Relaxed structures: Ca3Cr on amorphous HfO2

The learned potential PET-MAD made the oxide and the electrode by melting and quenching. DFT then relaxed the atoms toward forces of 0.1 eV/Å.

A periodic stack of oxide and electrode (Ca26Cr8Hf42O84), relaxed in r2SCAN:
160
Lattice="10.5 0 0 0 10.5 0 0 0 25.9222" pbc="T T T"
O 4.274 3.524 0.143
Hf 3.19 1.688 0.33
O 2.176 5.455 0.263
O 8.57 3.548 0.589
Hf 5.809 10.325 0.613
Hf 6.562 2.959 0.662
Hf 6.093 6.918 0.711
O 7.286 8.789 0.835
O 1.537 8.19 0.933
O 4.505 8.698 0.853
O 10.202 5.627 1.076
O 4.235 6.311 1.211
O 2.343 0.33 1.6
O 5.026 1.555 1.553
Hf 0.279 3.622 1.571
O 2.265 2.92 1.716
O 7.646 6.14 1.766
Hf 0.292 10.022 1.796
Hf 3.608 4.538 2.033
O 5.719 4.209 2.171
O 9.763 8.236 2.203
O 0.11 1.659 2.254
Hf 0.748 6.847 2.359
O 7.366 2.417 2.69
O 6.181 10.173 2.713
Hf 7.859 8.812 2.839
O 8.905 10.488 2.761
O 1.423 4.911 2.888
Hf 4.192 8.811 2.935
O 5.897 7.705 3.139
O 9.406 3.915 3.262
Hf 7.388 4.623 3.314
O 2.576 7.553 3.284
Hf 2.167 1.333 3.534
Hf 5.679 1.615 3.682
O 3.764 2.767 3.729
O 1.111 9.99 3.729
O 3.991 0.164 3.798
Hf 9.086 1.769 3.8
O 3.951 5.345 3.854
O 10.402 6.539 4.294
O 0.832 2.544 4.532
O 7.58 6.109 4.632
O 6.16 3.694 4.733
O 7.966 8.611 4.849
O 7.325 1.091 4.947
Hf 0.414 4.529 4.869
O 4.268 8.455 5.026
Hf 3.02 6.752 5.13
O 9.78 0.527 5.323
Hf 4.255 3.965 5.342
Hf 6.161 7.558 5.412
O 2.319 0.663 5.665
O 4.883 1.754 5.785
O 2.277 4.916 5.81
Hf 9.055 6.907 5.915
Hf 0.863 9.734 5.863
Hf 4.22 10.384 6.019
O 4.81 6.076 6.067
O 1.758 7.905 6.194
Cr 0.034 2.098 6.408
O 6.107 9.496 6.449
Hf 8.137 10.265 6.407
O 10.166 5.419 6.703
O 9.663 8.716 6.726
Ca 6.73 2.592 6.833
Cr 9.578 3.471 6.995
O 7.303 7.02 7.016
Cr 2.712 8.573 7.965
Ca 1.591 5.143 8.089
Ca 5.667 5.907 8.224
Cr 9.416 1.528 8.596
Ca 2.164 1.042 8.815
Ca 5.701 9.475 8.932
Ca 9.989 8.878 9.041
Cr 8.003 0.868 9.201
Cr 2.737 8.069 9.517
Ca 8.774 4.241 10.188
Ca 5.383 2.533 10.976
Ca 4.265 6.099 11.721
Ca 9.715 0.93 11.971
Ca 0.622 7.066 12.113
Ca 7.31 8.56 12.411
Ca 3.272 10.018 12.503
Ca 1.867 3.405 13.211
Ca 7.289 4.869 13.575
Ca 6.397 1.423 14.482
Cr 4.567 3.855 14.47
Ca 3.535 7.044 15.245
Ca 0.374 9.438 15.243
Ca 9.919 6.056 15.759
Ca 9.894 2.34 16.121
Ca 3.265 1.31 16.576
Ca 6.972 8.656 16.712
Ca 6.371 4.42 17.074
Ca 2.362 4.711 17.48
Cr 0.882 7.422 17.866
Ca 9.667 9.885 18.792
O 3.233 1.045 19.027
O 7.56 8.486 18.958
O 7.06 4.969 19.1
Ca 3.254 9.144 19.06
Hf 8.391 6.603 19.235
O 10.179 7.64 19.252
Hf 1.538 2.102 19.576
O 1.911 4.097 19.744
O 5.304 9.952 19.892
O 10.248 1.471 20.11
Hf 1.035 6.171 20.17
Hf 4.597 1.222 20.622
O 4.994 3.243 20.599
O 9.577 5.505 20.609
Hf 6.814 9.013 20.811
O 6.981 6.817 20.886
O 8.881 9.839 20.914
Hf 6.563 4.576 20.977
O 2.997 6.134 20.996
O 8.039 3.205 21.249
O 2.674 2.077 21.334
O 2.871 9.525 21.434
O 6.794 0.749 21.63
Hf 8.827 1.332 21.607
Hf 3.136 4.148 21.6
O 0.986 7.649 21.701
O 5.182 8.125 22.099
Hf 9.461 4.463 22.337
O 1.09 4.605 22.263
Hf 3.152 7.707 22.317
O 5.025 5.11 22.384
Hf 10.089 8.85 22.375
O 4.518 0.897 22.606
O 7.934 8.429 22.725
O 0.571 0.092 22.848
O 7.593 5.244 22.8
O 9.843 2.559 22.956
Hf 6.564 7.002 23.128
Hf 2.741 0.133 23.167
O 8.539 0.461 23.607
Hf 6.252 0.914 23.72
O 3.116 3.808 23.656
O 2.406 6.516 23.893
O 2.998 8.909 24.08
O 6.154 2.891 24.193
O 9.903 5.242 24.197
O 10.005 8.334 24.225
Hf 4.961 4.487 24.371
Hf 1.425 4.794 24.379
Hf 10.408 1.338 24.501
O 6.349 9.541 24.509
O 1.916 1.143 24.739
O 5.046 6.669 24.661
Hf 8.356 9.184 24.914
O 7.642 7.107 25.006
O 4.515 0.689 25.099
O 0.558 3.13 25.48
O 6.533 4.931 25.715
Hf 2.994 7.378 25.704
O 7.146 1.124 25.816
Hf 8.626 5.426 25.803
O 9.859 10.457 25.897

A periodic stack of oxide and electrode (Ca26Cr8Hf42O84), relaxed in r2SCAN:
160
Lattice="10.5 0 0 0 10.5 0 0 0 25.6624" pbc="T T T"
O 6.19 6.008 0.09
O 6.988 9.18 0.15
O 2.509 4.53 0.154
O 0.387 9.265 0.174
O 8.821 0.631 0.447
Hf 0.862 0.701 0.376
Hf 7.057 4.21 0.533
Hf 0.439 4.345 0.527
Hf 4.12 5.807 0.496
O 2.743 7.499 0.532
O 9.032 7.566 0.518
O 5.086 1.417 0.988
Hf 0.683 7.442 1.047
Hf 3.447 2.861 1.111
Hf 7.144 7.457 1.139
Hf 3.771 8.987 1.776
O 2.251 10.327 1.783
O 1.552 3.177 1.993
O 9.47 3.64 2.011
O 5.095 7.267 2.019
O 7.028 2.82 2.12
Hf 8.81 1.63 2.238
O 4.216 4.588 2.179
O 0.469 5.752 2.175
O 0.159 0.913 2.349
O 7.284 5.459 2.297
O 5.205 9.88 2.651
O 10.496 8.412 2.781
Hf 5.629 1.254 3.051
O 3.803 2.234 3.107
O 7.725 7.911 3.098
O 7.568 0.503 3.258
O 2.634 8.198 3.352
Hf 1.026 9.992 3.526
Hf 0.464 3.864 3.607
Hf 7.733 4.137 3.784
Hf 6.044 6.927 3.94
Hf 9.518 7.178 4.04
O 9.108 2.634 4.187
Hf 3.953 3.997 4.165
O 2.113 4.951 4.356
O 9.557 5.193 4.433
O 6.012 3.154 4.501
O 4.462 5.923 4.77
O 9.863 10.327 4.811
Hf 2.564 6.963 4.882
O 5.433 0.461 5.008
O 7.125 5.645 5.01
Hf 7.656 9.847 5.029
O 1.002 2.518 5.06
O 5.969 8.44 5.139
O 2.236 10.363 5.071
O 0.666 7.417 5.251
O 8.623 7.974 5.639
O 3.804 2.969 5.909
O 7.662 1.272 6.032
Hf 9.639 1.825 6.125
Hf 2.374 1.462 6.168
Hf 5.677 1.916 6.344
O 3.506 7.822 6.412
Ca 0.103 9.12 6.728
Hf 4.853 9.386 6.676
Ca 8.829 5.648 6.814
O 9.209 3.447 7.114
O 4.038 0.773 7.24
O 0.783 1.002 7.266
Ca 5.053 6.107 7.301
Cr 7.713 8.409 7.394
Cr 7.606 0.013 7.725
Ca 7.902 3.168 8.945
Cr 6.112 8.687 9.026
Cr 8.697 8.522 9.288
Ca 0.203 0.756 9.401
Cr 7.136 6.951 9.477
Ca 4.712 0.983 9.552
Cr 7.633 10.409 9.845
Ca 3.107 8.157 9.896
Ca 1.051 4.92 10.066
Ca 4.897 5.153 11.142
Ca 6.622 8.652 11.921
Ca 8.597 5.537 12.171
Ca 10.387 8.8 12.234
Ca 8.752 1.759 12.287
Ca 1.977 2.186 12.719
Ca 3.632 9.324 13.71
Ca 5.602 2.447 13.967
Ca 2.03 5.821 14.018
Ca 6.135 6.316 15.079
Ca 7.721 10.117 15.195
Ca 9.601 3.62 15.331
Ca 1.152 0.261 16.275
Cr 4.656 0.201 16.456
Ca 9.676 7.131 16.881
Ca 3.669 3.471 16.974
Ca 3.368 7.707 17.402
Cr 3.938 0.364 17.923
O 3.328 5.333 18.505
O 0.451 0.575 18.672
Ca 9.058 1.849 18.664
O 9.011 8.451 18.749
Ca 6.621 9.219 18.706
O 3.603 2.19 18.857
Hf 1.304 5.163 18.873
O 9.941 5.901 18.873
Hf 0.456 9.138 19.239
O 0.951 3.22 19.443
O 4.703 7.771 19.497
Hf 4.962 5.676 19.644
O 7.346 0.858 19.745
O 5.798 3.736 19.838
Hf 1.962 1.478 19.861
Hf 5.323 1.652 20.074
O 8.966 3.481 20.129
Hf 8.882 6.993 20.234
Hf 3.872 9.389 20.365
O 6.918 5.995 20.517
O 1.792 9.855 20.733
O 1.575 5.199 20.877
O 0.011 7.946 20.877
O 5.58 10.205 21.029
O 3.591 1.201 21.22
Hf 7.417 3.99 21.208
O 7.487 8.351 21.248
O 9.555 10.343 21.398
Hf 0.069 3.754 21.456
O 4.3 5.876 21.479
Hf 7.567 10.383 21.57
O 1.223 2.074 21.848
O 9.132 5.543 21.809
O 6.4 2.288 21.901
Hf 6.242 6.935 22.388
Hf 0.543 9.339 22.41
O 8.965 3.002 22.619
Hf 2.556 5.528 22.681
O 1.977 7.499 22.816
O 4.907 8.38 22.792
O 6.449 4.814 22.894
O 3.502 3.532 23.033
Hf 2.779 1.539 23.14
O 0.696 4.709 23.209
O 2.318 10.04 23.41
Hf 5.425 3.216 23.545
O 9.889 8.13 23.554
O 7.629 0.124 23.682
O 4.754 1.235 23.775
Hf 9.429 6.094 23.793
O 7.616 7.091 23.762
O 10.281 0.288 23.987
Hf 3.397 8.324 24.023
Hf 8.93 1.88 24.201
O 3.903 6.291 24.156
O 7.04 2.46 24.875
Hf 8.942 9.291 24.955
Hf 5.869 0.344 25.174
O 8.761 4.685 25.193
O 0.455 6.17 25.211
O 2.475 1.687 25.266
O 10.449 2.516 25.382
O 5.011 3.861 25.505
O 4.368 9.474 25.474

A periodic stack of oxide and electrode (Ca26Cr8Hf42O84), relaxed in r2SCAN:
160
Lattice="10.5 0 0 0 10.5 0 0 0 26.1114" pbc="T T T"
Hf 0.511 1.658 0
Hf 3.131 9.066 0.038
Hf 8.097 9.502 0.189
Hf 3.108 3.979 0.263
Hf 8.052 4.527 0.316
O 1.804 0.206 0.429
Hf 5.407 6.703 0.504
O 9.579 8.229 0.645
O 1.624 7.859 1.005
O 4.308 0.046 1.089
O 6.848 0.671 1.105
O 4.579 2.748 1.108
O 1.625 5.14 1.126
O 6.554 8.458 1.089
O 1.966 2.59 1.534
O 6.787 5.596 1.591
O 4.066 7.863 1.572
O 10.037 2.202 1.749
O 9.4 4.991 1.745
O 4.156 5.276 1.766
O 7.341 3.245 2.084
O 8.636 9.979 2.332
Hf 2.663 0.699 2.353
Hf 2.587 6.616 2.399
Hf 8.314 1.5 2.545
Hf 0.521 3.953 2.514
Hf 5.827 9.821 2.461
Hf 5.461 3.903 2.576
Hf 10.184 8.421 2.676
O 1.204 9.927 2.925
O 8.639 7.331 3.244
Hf 8.119 5.532 3.481
O 0.9 6.992 3.526
O 4.082 10.083 3.501
O 2.14 4.763 3.688
O 6.635 0.903 3.779
O 4.568 2.792 3.989
O 6.146 5.104 4.035
O 9.586 4.208 4.114
O 2.196 1.417 4.158
O 6.313 8.886 4.196
O 3.375 7.163 4.262
O 9.214 1.367 4.364
O 9.857 9.262 4.667
Hf 2.719 3.238 5.041
Hf 7.964 10.049 4.954
Hf 1.014 10.39 4.961
Hf 4.372 8.764 5.145
Hf 1.917 6.119 5.399
Hf 10.16 2.873 5.53
Hf 5.541 1.679 5.559
O 7.859 5.982 5.61
O 2.481 9.402 5.774
O 3.735 4.976 5.976
Hf 5.81 5.548 6.015
O 1.199 4.225 6.194
O 7.35 0.957 6.367
O 0.546 1.202 6.433
O 6.043 3.455 6.394
O 0.38 6.99 6.388
O 4.984 10.323 6.352
O 3.674 2.153 6.468
O 5.103 7.395 6.495
O 7.93 8.835 6.517
Hf 8.941 7.182 6.822
Ca 3.085 0.289 7.571
Ca 7.628 3.006 7.875
Ca 6.627 9.853 7.986
Ca 4.217 3.642 8.086
Cr 1.016 7.826 8.18
Ca 0.575 4.732 8.427
Ca 10.221 0.549 8.484
Ca 4.134 7.139 8.578
Cr 10.327 7.744 9.385
Ca 7.614 6.184 10.018
Cr 1.854 6.541 10.677
Ca 2.154 9.739 10.954
Ca 5.891 1.31 11.103
Ca 2.628 3.372 11.433
Ca 9.373 3.095 11.531
Cr 0.489 6.314 11.552
Ca 8.912 9.567 11.816
Ca 4.617 7.109 12.805
Cr 0.46 1.297 13.616
Ca 8.564 6.078 13.817
Ca 3.625 0.701 14.123
Cr 9.502 1.655 14.252
Ca 1.152 8.395 14.324
Ca 6.468 3.047 14.667
Ca 1.507 4.325 14.741
Ca 7.214 9.73 15.138
Cr 9.272 3.927 16.138
Ca 0.764 0.873 16.712
Cr 8.014 4.73 16.776
Ca 9.716 7.434 17.35
Ca 3.746 9.816 17.596
Ca 8.244 1.987 18.489
O 2.04 0.571 18.58
Ca 5.215 4.043 18.554
Ca 0.549 4.253 18.96
O 2.784 3.616 19.268
O 10.384 7.664 19.436
O 3.1 8.61 19.54
Hf 1.153 9.323 19.622
O 4.587 0.335 19.705
O 7.275 0.613 19.892
O 6.466 8.297 20.006
Hf 2.991 1.713 20.067
O 6.894 3.244 20.081
O 9.728 2.765 20.326
O 8.42 5.579 20.34
O 4.88 5.659 20.322
O 9.899 10.372 20.303
Hf 4.714 9.093 20.626
O 1.375 5.559 20.796
Hf 6.655 6.505 20.939
Hf 5.9 1.665 20.999
Hf 3.183 4.704 20.97
O 1.777 0.263 21.118
Hf 8.066 9.736 21.054
Hf 10.326 6.807 21.268
Hf 8.311 3.854 21.45
Hf 0.017 1.378 21.635
O 1.866 2.87 21.628
O 1.028 8.385 21.667
O 8.481 7.777 21.808
O 4.051 1.356 22.024
O 6.182 10.145 21.971
O 3.847 8.93 22.439
O 8.844 0.441 22.56
O 6.973 5.147 22.571
O 9.591 5.328 22.592
O 6.063 7.488 22.636
O 6.9 2.568 22.657
O 3.957 4.166 22.751
O 9.623 2.818 22.934
Hf 2.03 9.54 22.914
Hf 2.908 2.256 23.308
O 1.284 0.902 23.516
Hf 8.101 6.836 23.711
Hf 5.591 9.171 23.759
Hf 5.633 4.296 24.018
Hf 0.015 4.396 24.148
Hf 8.217 1.738 24.153
O 1.364 5.777 24.43
O 4.038 0.006 24.643
O 6.694 0.358 24.647
O 7.437 8.462 24.648
O 1.781 8.588 24.636
O 4.282 2.722 24.747
O 1.62 3.113 24.978
O 6.835 5.733 25.111
O 9.358 5.763 25.214
O 4.653 8.022 25.184
O 6.821 3.036 25.287
O 9.42 3.166 25.441
O 4.402 5.231 25.377
Hf 0.442 7.225 25.439
O 9.318 0.57 25.553
Hf 5.285 1.293 25.842
